Relaxed structures from a DFT study of N at the Σ3 (112)[1-10] symmetric tilt grain boundary in fcc Cu

They can include metastable forms and reference structures, such as a clean host or a free molecule. Learned potentials proposed many of the starting structures, and made any amorphous part.

A slab (Cu232N), relaxed in r2SCAN with the first 20 atoms held:
233
Lattice="5.0567 6.1932 0 -5.0567 6.1932 0 0 0 54.39" pbc="T T F"
Cu -2.526 3.67 26.237
Cu 0.003 3.67 26.237
Cu 2.531 3.67 26.237
Cu 0.003 9.863 26.237
Cu -3.79 5.796 26.675
Cu -1.262 5.796 26.675
Cu 1.267 5.796 26.675
Cu 3.795 5.796 26.675
Cu -1.262 1.969 27.656
Cu 1.267 1.969 27.656
Cu -1.262 8.162 27.656
Cu 1.267 8.162 27.656
Cu 0.003 0.103 28.703
Cu -1.262 4.193 28.675
Cu 1.267 4.193 28.675
Cu -2.526 6.297 28.703
Cu 0.003 6.297 28.703
Cu 2.531 6.297 28.703
Cu -1.262 10.386 28.675
Cu 1.267 10.386 28.675
Cu -1.28 3.778 6.471
Cu 1.248 3.778 6.471
Cu -1.28 9.971 6.471
Cu 1.248 9.971 6.471
Cu -2.545 5.804 7.099
Cu -0.016 5.804 7.099
Cu 2.512 5.804 7.099
Cu -0.016 11.998 7.099
Cu -1.281 1.655 7.754
Cu 1.247 1.655 7.754
Cu -1.281 7.848 7.754
Cu 1.247 7.848 7.754
Cu -2.545 3.706 8.553
Cu -0.017 3.706 8.553
Cu 2.512 3.706 8.553
Cu -0.017 9.899 8.554
Cu -3.809 5.807 9.266
Cu -1.281 5.807 9.266
Cu 1.248 5.807 9.266
Cu 3.776 5.807 9.266
Cu -0.016 1.67 9.985
Cu -2.544 7.863 9.985
Cu -0.016 7.863 9.985
Cu 2.513 7.863 9.985
Cu -1.279 3.739 10.723
Cu 1.25 3.739 10.723
Cu -1.279 9.932 10.724
Cu 1.25 9.932 10.723
Cu -2.542 5.803 11.453
Cu -0.013 5.803 11.453
Cu 2.515 5.803 11.453
Cu -0.013 11.996 11.453
Cu -1.277 1.673 12.178
Cu 1.252 1.673 12.178
Cu -1.277 7.866 12.178
Cu 1.252 7.866 12.178
Cu -2.541 3.736 12.912
Cu -0.013 3.736 12.912
Cu 2.516 3.736 12.912
Cu -0.013 9.929 12.912
Cu -3.804 5.801 13.644
Cu -1.276 5.801 13.644
Cu 1.252 5.801 13.644
Cu 3.781 5.801 13.644
Cu -0.011 1.67 14.371
Cu -2.539 7.863 14.371
Cu -0.01 7.863 14.371
Cu 2.518 7.863 14.371
Cu -1.274 3.733 15.102
Cu 1.255 3.733 15.102
Cu -1.274 9.926 15.102
Cu 1.255 9.926 15.102
Cu -2.537 5.795 15.833
Cu -0.009 5.795 15.833
Cu 2.52 5.795 15.833
Cu -0.009 11.989 15.833
Cu -1.272 1.666 16.56
Cu 1.256 1.666 16.56
Cu -1.272 7.859 16.56
Cu 1.256 7.859 16.56
Cu -2.536 3.729 17.296
Cu -0.008 3.729 17.296
Cu 2.521 3.729 17.296
Cu -0.008 9.922 17.296
Cu -3.799 5.79 18.023
Cu -1.27 5.79 18.023
Cu 1.258 5.79 18.023
Cu 3.786 5.79 18.023
Cu -0.005 1.662 18.746
Cu -2.533 7.855 18.745
Cu -0.005 7.855 18.746
Cu 2.523 7.855 18.745
Cu -1.269 3.724 19.495
Cu 1.26 3.724 19.495
Cu -1.269 9.918 19.495
Cu 1.26 9.918 19.495
Cu -2.532 5.785 20.21
Cu -0.004 5.785 20.21
Cu 2.525 5.785 20.21
Cu -0.004 11.978 20.21
Cu -1.267 1.658 20.928
Cu 1.261 1.657 20.928
Cu -1.267 7.851 20.928
Cu 1.261 7.851 20.929
Cu -2.53 3.718 21.702
Cu -0.002 3.718 21.701
Cu 2.526 3.718 21.702
Cu -0.002 9.912 21.702
Cu -3.793 5.776 22.392
Cu -1.265 5.776 22.391
Cu 1.263 5.776 22.391
Cu 3.792 5.776 22.392
Cu 0 1.653 23.104
Cu -2.528 7.846 23.104
Cu 0 7.847 23.104
Cu 2.528 7.846 23.104
Cu -1.263 3.712 23.931
Cu 1.265 3.712 23.931
Cu -1.263 9.905 23.931
Cu 1.265 9.905 23.931
Cu -2.527 5.764 24.555
Cu 0.002 5.764 24.555
Cu 2.53 5.764 24.555
Cu 0.002 11.957 24.556
Cu -1.262 1.649 25.266
Cu 1.267 1.649 25.266
Cu -1.261 7.842 25.266
Cu 1.267 7.842 25.266
Cu 0.004 2.363 29.82
Cu -2.525 8.556 29.82
Cu 0.004 8.556 29.82
Cu 2.532 8.556 29.82
Cu -3.788 6.604 30.742
Cu -1.26 6.604 30.742
Cu 1.268 6.603 30.742
Cu 3.796 6.603 30.742
Cu -2.523 4.519 31.045
Cu 0.005 4.519 31.044
Cu 2.533 4.519 31.044
Cu 0.005 10.713 31.044
Cu -1.26 2.548 32.008
Cu 1.268 2.548 32.008
Cu -1.26 8.742 32.008
Cu 1.269 8.741 32.008
Cu 0.003 0.491 32.819
Cu -2.525 6.685 32.82
Cu 0.003 6.685 32.821
Cu 2.531 6.685 32.82
Cu -1.262 4.621 33.362
Cu 1.267 4.621 33.362
Cu -1.262 10.815 33.36
Cu 1.267 10.815 33.361
Cu 0.002 2.583 34.197
Cu -2.526 8.777 34.197
Cu 0.002 8.776 34.196
Cu 2.53 8.777 34.197
Cu -3.792 6.705 34.951
Cu -1.264 6.705 34.953
Cu 1.266 6.705 34.953
Cu 3.794 6.705 34.952
Cu -2.529 4.644 35.606
Cu -0.001 4.643 35.604
Cu 2.528 4.644 35.606
Cu -0.001 10.837 35.606
Cu -1.266 2.588 36.383
Cu 1.264 2.588 36.383
Cu -1.265 8.781 36.385
Cu 1.263 8.781 36.384
Cu -0.002 0.521 37.12
Cu -2.532 6.713 37.119
Cu -0.002 6.713 37.118
Cu 2.527 6.713 37.119
Cu -3.795 4.652 37.82
Cu -1.266 4.653 37.817
Cu 1.259 4.653 37.817
Cu 3.788 4.653 37.82
Cu -0.003 2.593 38.571
Cu -2.533 8.786 38.572
Cu -0.003 8.784 38.572
Cu 2.526 8.785 38.572
Cu -3.798 6.721 39.303
Cu -1.271 6.721 39.298
Cu 1.262 6.721 39.298
Cu 3.79 6.721 39.303
Cu -2.531 4.659 40.018
Cu -0.006 4.66 40.019
Cu 2.519 4.659 40.018
Cu -0.005 10.849 40.017
Cu -1.269 2.597 40.761
Cu 1.256 2.597 40.761
Cu -1.272 8.789 40.757
Cu 1.26 8.789 40.757
Cu -0.007 0.529 41.492
Cu -2.536 6.726 41.488
Cu -0.007 6.724 41.478
Cu 2.521 6.726 41.487
Cu -3.799 4.662 42.21
Cu -1.269 4.662 42.218
Cu 1.254 4.662 42.218
Cu 3.783 4.663 42.21
Cu -0.008 8.794 42.942
Cu -0.008 2.595 42.959
Cu -2.542 8.792 42.952
Cu 2.525 8.793 42.952
Cu -3.801 6.733 43.683
Cu -1.271 6.727 43.67
Cu 1.253 6.727 43.67
Cu 3.782 6.732 43.683
Cu -2.538 4.659 44.401
Cu -0.01 4.658 44.418
Cu 2.518 4.659 44.401
Cu -0.01 10.857 44.397
Cu -1.281 8.796 45.12
Cu 1.259 8.796 45.119
Cu -1.26 2.605 45.164
Cu 1.238 2.605 45.165
Cu -2.54 6.693 45.848
Cu -0.011 6.709 45.829
Cu 2.517 6.694 45.847
Cu -0.012 0.501 45.858
Cu 3.773 4.634 46.611
Cu -1.284 4.662 46.635
Cu 1.261 4.662 46.634
Cu 1.26 10.827 46.611
Cu -2.514 8.787 47.289
Cu -0.012 8.793 47.281
Cu 2.491 8.786 47.288
Cu -0.012 2.691 47.431
Cu 1.218 6.75 47.927
Cu -1.242 6.75 47.927
Cu -3.695 6.677 48.007
Cu 3.671 6.677 48.008
N -0.012 1.398 48.734
